Relaxed structures from a DFT study of interstitial H in amorphous InGaZnO4 (cooled at 270 K/ps)

They can include metastable forms and reference structures, such as a clean host or a free molecule. Learned potentials proposed many of the starting structures, and made any amorphous part.

A periodic cell (Ga24HIn24O96Zn24, charge +1), relaxed in HSE06:
169
Lattice="12.9055 0 0 0 12.9055 0 0 0 12.9055" pbc="T T T"
Zn 11.017 11.111 0.043
O 6.093 9.617 0.102
O 0.58 0.882 0.29
In 10.202 7.64 0.327
Ga 4.103 2.829 0.414
O 2.957 9.917 0.545
Zn 1.358 11.389 0.678
In 3.633 6.302 0.777
In 0.425 6.924 0.804
O 12.629 10.471 0.829
O 10.636 5.636 0.92
O 5.515 12.411 0.904
O 8.022 3.972 1.147
O 1.181 4.994 1.103
O 9.239 11.234 1.127
O 8.472 8.521 1.271
In 9.53 0.442 1.492
O 10.61 2.391 1.596
O 5.51 2.718 1.665
Zn 9.798 4.165 1.803
Ga 1.451 1.28 1.868
O 11.709 7.851 1.901
O 3.01 2.346 2.006
In 6.506 8.636 1.969
O 4.591 7.83 2.065
Ga 3.141 9.034 2.147
O 1.884 7.673 2.169
O 1.959 12.461 2.187
Ga 6.857 3.681 2.44
Zn 12.267 9.643 2.522
O 3.728 5.258 2.586
Zn 6.424 12.005 2.611
Zn 9.048 9.992 2.668
O 0.548 2.561 2.849
O 11.151 0.124 2.949
O 8.008 0.238 2.905
In 1.963 4.167 2.877
Zn 10.749 6.671 3.158
O 7.102 10.241 3.226
In 4.692 1.826 3.324
In 11.567 2.095 3.511
O 6.521 5.164 3.487
O 3.641 10.094 3.522
O 9.523 5.138 3.576
O 10.696 10.199 3.797
O 4.891 12.746 3.83
In 4.716 6.504 3.897
O 0.716 9.42 3.915
In 2.846 11.951 3.935
O 6.883 2.568 4.001
O 6.55 7.622 3.975
Ga 8.01 6.268 4.106
In 1.276 7.401 4.149
O 9.223 7.73 4.054
Ga 8.137 1.193 4.449
Ga 11.023 11.936 4.376
O 9.669 2.269 4.481
O 1.587 5.366 4.564
O 12.111 7.172 4.625
O 2.225 0.731 4.907
O 4.231 3.053 4.871
O 3.244 7.776 5.024
O 12.74 11.938 5.163
In 6.924 9.217 5.26
In 6.07 3.993 5.444
O 11.696 4.325 5.397
Ga 3.614 9.536 5.417
In 9.6 4.054 5.527
In 10.411 8.696 5.472
Ga 0.493 10.248 5.517
O 12.579 1.94 5.557
O 9.967 12.748 5.634
Zn 5.501 12.267 5.655
O 7.925 5.319 5.784
O 5.242 10.332 5.818
O 2.264 10.734 5.824
O 7.25 0.311 5.856
O 4.798 5.644 5.868
Ga 0.711 0.442 5.973
Ga 11.917 6.043 6.029
O 8.698 9.894 5.995
Zn 3.149 2.018 6.068
Zn 2.794 5.218 6.101
Ga 0.21 3.579 6.483
O 12.112 9.424 6.538
Zn 10.835 1.363 6.567
O 10.363 6.764 6.724
O 2.109 3.499 6.858
In 8.683 11.745 6.925
O 6.672 7.88 7.017
O 4.714 0.578 7.079
O 6.607 2.972 7.111
O 9.844 2.862 7.236
O 0.25 5.471 7.25
Zn 8.205 6.413 7.377
O 1.834 0.769 7.506
Ga 6.49 1.2 7.639
In 4.844 7.016 7.558
O 12.195 0.435 7.7
O 3.046 6.067 7.945
O 3.599 8.763 7.865
Ga 3.424 0.192 8.338
O 12.656 3.087 8.306
Zn 11.457 9.875 8.315
O 7.38 12.587 8.316
O 9.994 11.151 8.38
Ga 0.539 1.476 8.671
Zn 10.587 6.749 8.664
Zn 2.189 7.72 8.746
O 8.725 7.774 8.715
Zn 2.981 4.276 8.772
O 8.303 4.931 8.834
Zn 6.685 3.759 8.943
Ga 7.061 8.519 8.901
O 6.167 10.23 8.892
O 3.184 11.39 8.943
Ga 0.156 4.899 9.053
Ga 4.337 9.943 9.069
In 10.107 3.28 9.204
In 11.171 12.532 9.345
O 6.388 1.829 9.442
O 11.266 8.338 9.432
O 5.681 7.397 9.521
O 4.682 4.01 9.639
O 11.272 5.114 9.551
O 3.327 1.325 9.733
O 0.824 6.671 9.695
O 12.382 10.947 9.748
O 10.153 1.292 9.876
Ga 6.921 11.701 9.855
O 1.549 4.21 10.052
In 1.432 11.222 10.108
O 0.657 0.545 10.229
Ga 4.799 2.211 10.271
O 1.552 9.127 10.268
Zn 9.535 8.466 10.44
H 1.331 6.445 10.495
Zn 12.716 8.237 10.641
Ga 8.361 5.348 10.655
O 7.472 8.868 10.854
O 4.316 9.491 10.922
O 8.309 11.661 11.039
O 5.637 12.267 11.097
O 9.453 3.826 11.172
O 6.869 4.468 11.183
Zn 5.091 5.202 11.23
Zn 9.195 0.484 11.341
O 9.415 6.626 11.387
Ga 5.775 8.297 11.391
Ga 1.744 0.832 11.695
In 11.094 5.093 11.831
Zn 2.671 8.712 11.811
O 2.377 11.973 11.879
O 5.266 2.044 12.048
O 12.404 3.501 11.992
In 1.528 4.071 12.131
O 12.095 7.057 12.06
O 10.143 9.431 12.072
O 2.612 2.299 12.226
Zn 7.807 3.163 12.332
O 5.15 6.85 12.27
O 2.128 6.994 12.371
Ga 6.253 0.534 12.468
In 8.167 10.147 12.518
In 4.507 11.068 12.495
O 10.705 0.179 12.597
O 3.751 4.509 12.598
O 7.946 1.218 12.675
Zn 11.79 1.869 12.892

A periodic cell (Ga24HIn24O96Zn24, charge +1), relaxed in r2SCAN:
169
Lattice="12.9055 0 0 0 12.9055 0 0 0 12.9055" pbc="T T T"
Zn 11.758 1.944 0.035
Zn 11.025 11.136 0.042
O 6.091 9.633 0.113
In 10.232 7.693 0.305
O 0.53 0.979 0.43
Ga 4.075 2.82 0.36
O 2.958 9.883 0.584
Zn 1.407 11.284 0.74
In 3.666 6.306 0.805
In 0.428 6.93 0.835
O 12.616 10.517 0.876
O 5.49 12.431 0.937
O 10.682 5.676 0.955
O 8.04 4.047 1.156
O 1.142 4.973 1.21
O 9.274 11.256 1.173
O 8.487 8.549 1.274
In 9.594 0.456 1.581
O 5.529 2.736 1.575
O 10.641 2.449 1.656
Zn 9.812 4.205 1.813
O 3.013 2.288 1.934
O 11.718 7.916 1.892
Ga 1.431 1.231 2.016
In 6.52 8.632 1.984
O 4.611 7.814 2.095
O 1.904 7.659 2.211
Ga 3.162 9.017 2.197
O 1.948 12.401 2.249
Ga 6.847 3.702 2.411
O 3.78 5.231 2.592
Zn 12.266 9.686 2.563
Zn 6.46 11.98 2.602
Zn 9.072 9.983 2.707
O 8.034 0.203 2.945
In 2.043 4.131 2.949
O 11.206 0.219 3.041
O 0.625 2.532 3.036
Zn 10.734 6.686 3.083
In 4.736 1.77 3.222
O 7.119 10.239 3.251
O 6.527 5.168 3.486
In 11.57 2.242 3.63
O 9.518 5.16 3.59
O 3.694 10.005 3.615
O 10.714 10.226 3.832
O 4.937 12.706 3.812
O 6.856 2.539 3.949
In 4.707 6.509 3.935
O 6.552 7.62 3.999
O 9.23 7.758 4.02
O 0.717 9.437 3.953
In 2.916 11.864 3.961
Ga 8.01 6.288 4.108
In 1.284 7.411 4.186
Ga 11.033 11.968 4.418
Ga 8.117 1.191 4.47
O 9.624 2.274 4.54
O 1.612 5.371 4.589
O 12.097 7.154 4.571
O 4.208 3.089 4.7
O 2.348 0.712 4.892
O 3.232 7.743 5.122
O 11.718 4.169 5.211
O 12.743 11.931 5.226
In 6.906 9.215 5.29
In 6.057 3.987 5.389
In 10.433 8.656 5.481
In 9.584 4.089 5.551
Ga 3.61 9.484 5.611
Ga 0.49 10.237 5.576
Zn 5.51 12.248 5.647
O 12.6 1.85 5.684
O 9.945 12.736 5.682
O 7.894 5.343 5.798
O 7.224 0.321 5.877
Ga 0.831 0.411 5.889
O 4.795 5.612 5.884
Ga 11.93 5.9 5.866
O 5.238 10.345 5.899
O 2.264 10.728 5.893
Zn 3.351 1.992 6.005
O 8.706 9.853 6.011
Zn 2.777 5.22 6.133
Ga 0.285 3.461 6.506
Zn 10.782 1.34 6.641
O 12.096 9.418 6.59
O 10.408 6.626 6.675
O 2.226 3.376 6.816
O 4.657 0.6 7.006
O 6.622 7.873 7.038
In 8.658 11.704 6.952
O 6.571 2.968 7.078
O 0.275 5.301 7.059
O 9.919 2.939 7.261
Zn 8.189 6.383 7.402
O 1.637 0.526 7.561
Ga 6.468 1.194 7.627
In 4.837 6.927 7.631
O 3.578 8.763 7.843
O 11.913 0.483 7.954
O 3.055 5.937 7.983
Ga 3.337 0.241 8.278
O 7.329 12.572 8.321
O 12.899 3.122 8.41
Zn 11.46 9.903 8.37
O 9.864 11.036 8.478
Zn 3.02 3.924 8.633
Zn 10.652 6.8 8.604
Zn 2.117 7.682 8.604
Ga 0.413 1.368 8.735
O 8.714 7.74 8.688
Zn 6.658 3.782 8.904
O 8.271 4.909 8.881
Ga 0.134 5.046 8.939
Ga 7.052 8.521 8.89
O 6.134 10.223 8.907
Ga 4.291 9.964 9.086
O 3.216 11.487 9.053
O 3.308 1.747 9.312
In 10.013 3.316 9.255
O 0.628 6.81 9.263
O 6.388 1.844 9.424
O 11.255 5.116 9.515
O 11.211 8.37 9.48
In 10.913 12.479 9.518
O 4.715 4.093 9.625
O 5.701 7.369 9.567
O 12.292 10.988 9.831
O 9.961 1.335 9.94
Ga 6.901 11.691 9.875
O 1.681 4.598 10.126
Ga 4.795 2.271 10.227
H 1.959 5.533 10.182
In 1.373 11.253 10.164
O 0.731 0.515 10.316
O 1.549 9.169 10.288
Zn 9.513 8.5 10.431
Zn 12.795 8.089 10.542
Ga 8.319 5.388 10.709
O 7.485 8.91 10.843
O 4.301 9.483 10.934
O 8.291 11.725 11.077
O 5.607 12.275 11.105
O 9.438 3.877 11.245
Zn 5.07 5.268 11.192
O 6.839 4.494 11.255
O 9.399 6.667 11.407
Ga 5.788 8.319 11.405
Zn 9.111 0.578 11.458
In 11.105 5.132 11.813
Zn 2.656 8.661 11.783
Ga 1.648 0.82 11.871
O 12.419 3.508 11.949
O 5.202 2.008 11.993
O 12.123 7.045 12.045
O 2.374 11.991 11.98
O 2.602 2.319 12.074
O 10.144 9.493 12.069
In 1.509 4.093 12.248
O 5.173 6.865 12.292
Zn 7.783 3.197 12.371
O 2.14 6.972 12.426
Ga 6.224 0.541 12.483
In 8.171 10.184 12.547
In 4.476 11.07 12.511
O 10.703 0.232 12.622
O 3.722 4.518 12.588
O 7.886 1.273 12.778

A periodic cell (Ga24HIn24O96Zn24, charge +1), relaxed in HSE06:
169
Lattice="12.9055 0 0 0 12.9055 0 0 0 12.9055" pbc="T T T"
Zn 11.745 1.945 0.043
O 6.104 9.623 0.119
Zn 11.017 11.123 0.068
In 10.225 7.672 0.315
O 0.525 0.991 0.416
Ga 4.071 2.82 0.367
O 2.966 9.907 0.583
Zn 1.401 11.306 0.74
In 3.692 6.302 0.794
In 0.441 6.936 0.831
O 10.647 5.668 0.94
O 12.616 10.522 0.896
O 5.503 12.413 0.916
O 8.028 4.021 1.164
O 1.125 4.978 1.19
O 9.254 11.25 1.169
O 8.487 8.533 1.285
In 9.591 0.443 1.585
O 5.51 2.739 1.597
O 10.626 2.438 1.672
Zn 9.797 4.203 1.817
O 11.719 7.89 1.887
Ga 1.424 1.265 1.995
O 3.003 2.318 1.954
In 6.526 8.633 1.984
O 4.616 7.823 2.092
O 1.886 7.677 2.218
Ga 3.158 9.009 2.171
O 1.934 12.44 2.239
Ga 6.838 3.7 2.419
O 3.761 5.253 2.589
Zn 12.27 9.658 2.57
Zn 6.457 11.988 2.597
Zn 9.063 9.985 2.703
O 8.03 0.223 2.936
In 2.012 4.162 2.922
O 11.187 0.205 3.049
O 0.599 2.559 3.005
Zn 10.739 6.683 3.107
In 4.72 1.801 3.246
O 7.111 10.234 3.246
O 6.528 5.166 3.492
In 11.566 2.212 3.615
O 9.518 5.15 3.598
O 3.669 10.058 3.552
O 10.707 10.222 3.835
O 4.922 12.735 3.807
In 4.721 6.504 3.923
In 2.902 11.914 3.935
O 6.865 2.555 3.959
O 6.562 7.616 3.992
O 0.713 9.418 3.97
Ga 8.018 6.277 4.117
O 9.238 7.741 4.05
In 1.287 7.404 4.185
Ga 11.033 11.957 4.427
Ga 8.111 1.2 4.465
O 9.639 2.26 4.56
O 1.626 5.373 4.579
O 12.112 7.145 4.58
O 4.237 3.082 4.748
O 2.327 0.73 4.889
O 3.251 7.766 5.069
O 12.75 11.937 5.221
O 11.706 4.196 5.258
In 6.917 9.196 5.289
In 6.067 3.993 5.405
In 10.432 8.668 5.488
Ga 3.621 9.52 5.456
In 9.591 4.076 5.553
Ga 0.499 10.245 5.571
Zn 5.511 12.249 5.638
O 12.608 1.879 5.656
O 9.956 12.722 5.693
O 7.912 5.328 5.799
O 5.246 10.328 5.843
O 2.281 10.734 5.848
O 7.231 0.317 5.868
Ga 0.815 0.428 5.894
O 4.813 5.631 5.871
Ga 11.919 5.925 5.898
Zn 3.331 1.987 6.023
O 8.698 9.857 6.009
Zn 2.807 5.196 6.115
Ga 0.279 3.488 6.505
Zn 10.785 1.359 6.613
O 12.094 9.436 6.576
O 10.412 6.673 6.691
O 2.218 3.387 6.825
In 8.657 11.704 6.944
O 4.661 0.582 7.015
O 6.625 7.866 7.042
O 6.567 2.957 7.079
O 0.273 5.327 7.076
O 9.91 2.94 7.271
Zn 8.184 6.382 7.407
O 1.667 0.547 7.542
Ga 6.462 1.184 7.625
In 4.827 6.956 7.623
O 11.959 0.517 7.906
O 3.571 8.73 7.919
O 3.074 5.928 7.963
Ga 3.348 0.223 8.29
O 7.318 12.552 8.306
O -0.001 3.132 8.402
Zn 11.461 9.902 8.369
O 9.883 11.07 8.451
Zn 3.024 3.966 8.648
Zn 10.632 6.799 8.627
Zn 2.124 7.653 8.631
Ga 0.451 1.387 8.719
O 8.707 7.738 8.702
Zn 6.662 3.765 8.907
O 8.271 4.903 8.88
Ga 0.124 5.039 8.944
Ga 7.046 8.508 8.902
O 6.128 10.207 8.917
Ga 4.286 9.951 9.108
O 3.208 11.472 9.054
O 3.314 1.716 9.332
In 10.021 3.305 9.257
O 0.659 6.778 9.324
O 6.383 1.828 9.419
In 10.955 12.507 9.444
O 11.25 5.106 9.514
O 11.216 8.374 9.484
O 4.719 4.073 9.633
O 5.701 7.36 9.566
O 12.315 11.025 9.779
O 10.003 1.326 9.948
Ga 6.895 11.68 9.868
O 1.672 4.593 10.145
Ga 4.797 2.258 10.227
H 1.883 5.543 10.197
In 1.377 11.254 10.169
O 0.74 0.53 10.297
O 1.522 9.186 10.336
Zn 9.515 8.489 10.444
Zn 12.787 8.081 10.557
Ga 8.332 5.375 10.7
O 7.481 8.895 10.852
O 4.311 9.477 10.954
O 8.274 11.697 11.076
O 5.602 12.263 11.098
O 9.45 3.871 11.232
O 6.856 4.486 11.248
Zn 5.084 5.247 11.202
Zn 9.128 0.531 11.448
O 9.405 6.653 11.404
Ga 5.789 8.305 11.406
In 11.102 5.13 11.82
Zn 2.647 8.688 11.805
Ga 1.642 0.823 11.858
O 5.181 1.994 11.998
O 12.412 3.518 11.964
O 2.355 11.996 11.972
O 2.588 2.318 12.104
O 12.126 7.027 12.061
O 10.136 9.47 12.093
In 1.501 4.079 12.25
O 5.192 6.851 12.297
Zn 7.796 3.189 12.368
Ga 6.22 0.534 12.465
O 2.163 6.996 12.463
In 8.171 10.167 12.546
In 4.497 11.058 12.512
O 3.718 4.513 12.595
O 10.689 0.226 12.651
O 7.878 1.261 12.734

A periodic cell (Ga24HIn24O96Zn24, charge +1), relaxed in r2SCAN:
169
Lattice="12.9055 0 0 0 12.9055 0 0 0 12.9055" pbc="T T T"
Zn 11.016 11.086 0.017
O 6.068 9.649 0.149
O 0.608 0.816 0.276
In 10.209 7.666 0.31
Ga 4.087 2.85 0.444
O 2.925 9.927 0.622
Zn 1.308 11.442 0.686
In 3.663 6.341 0.806
In 0.428 7 0.838
O 12.616 10.48 0.877
O 1.1 5.022 1.046
O 10.665 5.659 0.974
O 5.485 12.428 0.964
O 8.034 3.989 1.182
O 9.25 11.254 1.163
O 8.48 8.546 1.313
In 9.552 0.456 1.505
O 10.635 2.4 1.568
O 5.501 2.758 1.704
Zn 9.824 4.164 1.808
Ga 1.437 1.257 1.862
O 11.704 7.909 1.912
O 2.997 2.338 2.014
In 6.519 8.659 2.002
O 4.591 7.857 2.121
Ga 3.115 9.057 2.227
O 1.956 12.45 2.224
O 1.907 7.649 2.276
Ga 6.889 3.657 2.483
O 3.735 5.212 2.581
Zn 12.274 9.671 2.582
Zn 6.43 12.027 2.639
In 1.887 4.173 2.747
Zn 9.066 10.008 2.698
O 0.54 2.535 2.846
O 8.024 0.218 2.942
O 11.177 0.159 2.965
Zn 10.755 6.671 3.116
In 4.66 1.844 3.346
O 7.099 10.268 3.271
In 11.56 2.157 3.545
O 6.561 5.147 3.545
O 9.515 5.151 3.591
O 3.619 10.051 3.653
In 4.783 6.479 3.824
O 10.697 10.216 3.844
O 4.909 12.769 3.86
O 6.872 2.535 4.042
O 6.577 7.628 4.007
O 0.709 9.401 4.003
In 2.878 11.942 3.954
O 9.263 7.736 4.08
Ga 8.04 6.295 4.158
In 1.313 7.38 4.258
O 9.636 2.291 4.426
Ga 10.998 11.971 4.386
Ga 8.165 1.153 4.495
O 1.59 5.292 4.498
O 12.127 7.139 4.606
O 2.314 0.758 4.933
O 4.236 3.044 4.963
O 3.308 7.806 5.216
O 12.704 11.956 5.197
O 11.717 4.208 5.256
In 6.848 9.288 5.28
In 6.176 3.977 5.497
In 9.618 4.041 5.519
In 10.399 8.687 5.528
O 12.628 1.881 5.622
Zn 3.01 4.585 5.581
Ga 3.546 9.636 5.648
Ga 0.436 10.263 5.583
O 9.895 12.794 5.616
Zn 5.493 12.34 5.697
O 4.727 5.535 5.756
O 7.222 0.356 5.923
O 7.956 5.359 5.865
Ga 11.956 5.916 5.925
O 5.196 10.455 5.885
O 2.181 10.849 5.895
Ga 0.796 0.403 5.953
O 8.659 9.884 6.037
Zn 3.29 1.876 6.236
Ga 0.266 3.489 6.511
Zn 10.847 1.318 6.644
O 12.054 9.45 6.618
O 10.477 6.681 6.792
O 2.255 3.441 6.953
In 4.455 7.159 7.04
O 6.334 7.997 6.965
In 8.65 11.754 6.957
O 0.321 5.298 7.092
O 4.655 0.608 7.178
O 9.872 2.856 7.225
O 6.574 2.977 7.212
Zn 8.488 6.265 7.519
O 1.787 0.712 7.558
Ga 6.479 1.197 7.731
O 12.094 0.38 7.814
O 3.433 8.919 7.784
O 12.706 3.073 8.339
O 7.293 12.532 8.349
Ga 3.36 0.172 8.447
Zn 11.38 9.929 8.39
O 9.926 11.193 8.441
O 3.395 6.306 8.553
Zn 11.184 6.853 8.605
O 8.524 7.799 8.622
Ga 0.461 1.419 8.707
Zn 3.051 4.385 8.721
Ga 6.876 8.507 8.739
O 8.362 4.823 8.914
Zn 2.053 7.693 8.875
O 6.048 10.212 8.918
Ga 0.205 4.999 9.006
O 3.088 11.389 9.036
Zn 6.668 3.745 9.058
O 0.336 6.905 9.104
Ga 4.221 9.946 9.108
In 10.122 3.319 9.219
H 4.808 6.968 9.438
O 6.358 1.787 9.53
O 11.068 8.459 9.549
In 11.08 12.542 9.506
O 11.304 5.087 9.577
O 4.676 3.973 9.711
O 5.68 7.344 9.713
O 3.261 1.267 9.882
O 10.032 1.336 9.884
O 12.273 10.931 9.899
Ga 6.871 11.648 9.902
O 1.613 4.431 10.012
In 1.333 11.206 10.203
O 0.619 0.521 10.285
Ga 4.755 2.194 10.336
O 1.51 9.1 10.326
Zn 9.341 8.393 10.386
Zn 12.68 8.15 10.596
Ga 8.394 5.316 10.726
O 7.43 8.933 10.854
O 4.278 9.464 10.961
O 8.271 11.71 11.077
O 5.596 12.257 11.141
O 6.879 4.424 11.206
O 9.484 3.82 11.275
Zn 5.115 5.176 11.309
Zn 9.136 0.538 11.375
O 9.368 6.646 11.439
Ga 5.793 8.352 11.519
Ga 1.815 0.866 11.661
In 11.148 5.071 11.863
Zn 2.639 8.733 11.858
O 2.396 11.979 11.921
O 12.45 3.455 11.959
O 5.241 2.028 12.107
In 1.546 4.188 12.054
O 12.106 7.032 12.059
O 10.124 9.45 12.081
O 2.581 2.371 12.25
Zn 7.84 3.151 12.381
O 5.239 6.84 12.361
Ga 6.241 0.521 12.511
O 2.147 7.044 12.471
In 8.176 10.171 12.537
In 4.443 11.094 12.542
O 10.714 0.168 12.554
O 3.76 4.54 12.631
O 7.931 1.219 12.76
Zn 11.83 1.841 12.861

A periodic cell (Ga24HIn24O96Zn24, charge +1), relaxed in HSE06:
169
Lattice="12.9055 0 0 0 12.9055 0 0 0 12.9055" pbc="T T T"
Zn 11.003 11.075 0.052
O 6.077 9.643 0.157
O 0.609 0.824 0.267
In 10.204 7.645 0.317
Ga 4.09 2.85 0.45
O 2.938 9.952 0.625
Zn 1.298 11.464 0.695
In 3.685 6.337 0.794
In 0.44 6.994 0.834
O 10.641 5.647 0.95
O 12.614 10.487 0.899
O 1.107 5.023 1.03
O 5.493 12.419 0.95
O 8.025 3.957 1.192
O 9.216 11.252 1.157
O 8.48 8.527 1.33
In 9.537 0.448 1.503
O 10.619 2.389 1.585
O 5.487 2.761 1.727
Ga 1.437 1.285 1.843
Zn 9.813 4.164 1.81
O 11.708 7.876 1.908
O 2.992 2.361 2.027
In 6.523 8.657 2
O 4.594 7.866 2.127
Ga 3.112 9.053 2.209
O 1.95 12.485 2.22
O 1.89 7.668 2.281
Ga 6.881 3.655 2.493
O 3.727 5.235 2.57
Zn 12.272 9.64 2.588
Zn 6.418 12.03 2.64
In 1.881 4.188 2.732
Zn 9.05 10.011 2.689
O 0.522 2.557 2.813
O 8.009 0.239 2.932
O 11.149 0.14 2.967
Zn 10.759 6.671 3.148
O 7.081 10.261 3.27
In 4.647 1.859 3.357
In 11.563 2.118 3.521
O 6.56 5.143 3.554
O 9.512 5.142 3.595
O 3.576 10.094 3.612
In 4.797 6.472 3.81
O 10.678 10.208 3.844
O 4.873 12.79 3.862
O 6.584 7.621 3.999
O 0.697 9.383 4.018
In 2.833 11.979 3.955
O 6.879 2.551 4.057
O 9.269 7.713 4.12
Ga 8.044 6.281 4.171
In 1.305 7.372 4.248
Ga 10.993 11.956 4.391
Ga 8.158 1.16 4.49
O 9.657 2.271 4.455
O 1.604 5.295 4.477
O 12.138 7.13 4.619
O 2.252 0.746 4.964
O 4.239 3.034 4.979
O 3.306 7.821 5.198
O 12.697 11.95 5.196
O 11.698 4.246 5.307
In 6.84 9.274 5.275
In 6.167 3.981 5.507
In 9.621 4.029 5.518
In 10.379 8.705 5.538
Ga 3.543 9.653 5.533
O 12.62 1.917 5.585
Zn 3.012 4.586 5.579
Ga 0.43 10.26 5.583
O 9.899 12.78 5.621
O 4.725 5.551 5.739
Zn 5.48 12.339 5.692
O 5.187 10.441 5.842
O 7.223 0.346 5.91
O 7.969 5.34 5.869
O 2.179 10.828 5.882
Ga 0.732 0.413 6.01
Ga 11.945 5.946 5.962
O 8.634 9.886 6.038
Zn 3.25 1.868 6.234
Ga 0.255 3.517 6.505
Zn 10.844 1.345 6.592
O 12.036 9.453 6.604
O 10.481 6.719 6.824
O 2.236 3.455 6.941
In 8.639 11.755 6.941
In 4.418 7.184 7.02
O 6.296 8.005 6.955
O 0.325 5.323 7.105
O 4.66 0.602 7.18
O 9.876 2.863 7.237
O 6.572 2.969 7.205
Zn 8.515 6.249 7.532
O 1.83 0.741 7.568
O 12.181 0.425 7.728
Ga 6.472 1.19 7.725
O 3.411 8.892 7.853
O 12.718 3.089 8.332
O 7.284 12.518 8.335
Zn 11.373 9.924 8.387
O 9.962 11.241 8.387
Ga 3.382 0.17 8.46
O 3.407 6.295 8.534
Zn 11.205 6.859 8.636
O 8.497 7.798 8.619
Ga 0.518 1.463 8.704
Zn 3.062 4.394 8.743
Ga 6.849 8.49 8.721
O 8.374 4.81 8.92
Zn 2.059 7.696 8.886
O 6.046 10.197 8.931
Ga 0.215 5.003 9.01
O 3.104 11.391 9.046
Zn 6.676 3.733 9.053
O 0.345 6.905 9.13
Ga 4.221 9.933 9.128
In 10.139 3.313 9.222
H 4.803 6.969 9.42
In 11.144 12.577 9.399
O 6.362 1.778 9.52
O 11.316 5.077 9.582
O 11.062 8.472 9.566
O 4.69 3.961 9.719
O 5.661 7.354 9.714
O 12.318 10.978 9.809
O 3.285 1.26 9.895
O 10.103 1.327 9.891
Ga 6.873 11.639 9.895
O 1.611 4.425 10.025
In 1.354 11.206 10.196
O 0.632 0.55 10.267
Ga 4.774 2.19 10.345
Zn 9.325 8.372 10.389
O 1.494 9.116 10.364
Zn 12.675 8.151 10.614
Ga 8.412 5.295 10.726
O 7.43 8.917 10.877
O 4.287 9.468 10.982
O 8.274 11.679 11.061
O 5.608 12.246 11.142
O 6.899 4.413 11.207
O 9.504 3.808 11.266
Zn 5.137 5.162 11.322
Zn 9.173 0.486 11.359
O 9.376 6.63 11.435
Ga 5.794 8.348 11.526
Ga 1.816 0.863 11.657
In 11.154 5.068 11.864
Zn 2.633 8.761 11.88
O 2.383 11.978 11.913
O 12.45 3.462 11.976
O 5.24 2.018 12.118
In 1.543 4.161 12.058
O 12.115 7.016 12.072
O 10.121 9.428 12.111
O 2.578 2.36 12.272
Zn 7.861 3.137 12.382
O 5.258 6.833 12.37
Ga 6.249 0.513 12.502
O 2.17 7.07 12.505
In 8.178 10.154 12.531
In 4.46 11.089 12.545
O 10.704 0.161 12.592
O 3.762 4.533 12.631
O 7.94 1.199 12.722
Zn 11.82 1.837 12.868
